Relaxed crystal structures

Al2O3 (Cc), relaxed in r2SCAN:
{"group": "Cc", "cell": {"a": 5.436, "b": 9.581, "c": 5.17, "beta": 110.15}, "sites": [["Al", "4a", 0, 0.0908, 0], ["Al", "4a", 0.0214, 0.2405, 0.5022], ["O", "4a", 0.1849, 0.3532, 0.368], ["O", "4a", 0.1808, 0.2115, 0.8673], ["O", "4a", 0.0539, 0.0719, 0.361]]}

Ga2Se3 (R-3c), relaxed in r2SCAN:
{"group": "R-3c", "cell": {"a": 6.505, "c": 17.641}, "sites": [["Ga", "12c", 0, 0, 0.1459], ["Se", "18e", 0.3016, 0, 0.25]]}

Ga2O3 (Cc), relaxed in r2SCAN:
{"group": "Cc", "cell": {"a": 5.604, "b": 9.789, "c": 5.379, "beta": 110.11}, "sites": [["Ga", "4a", 0, 0.0882, 0], ["Ga", "4a", 0.0277, 0.2477, 0.5067], ["O", "4a", 0.1721, 0.3679, 0.3563], ["O", "4a", 0.1775, 0.2165, 0.8708], ["O", "4a", 0.0696, 0.0761, 0.3644]]}
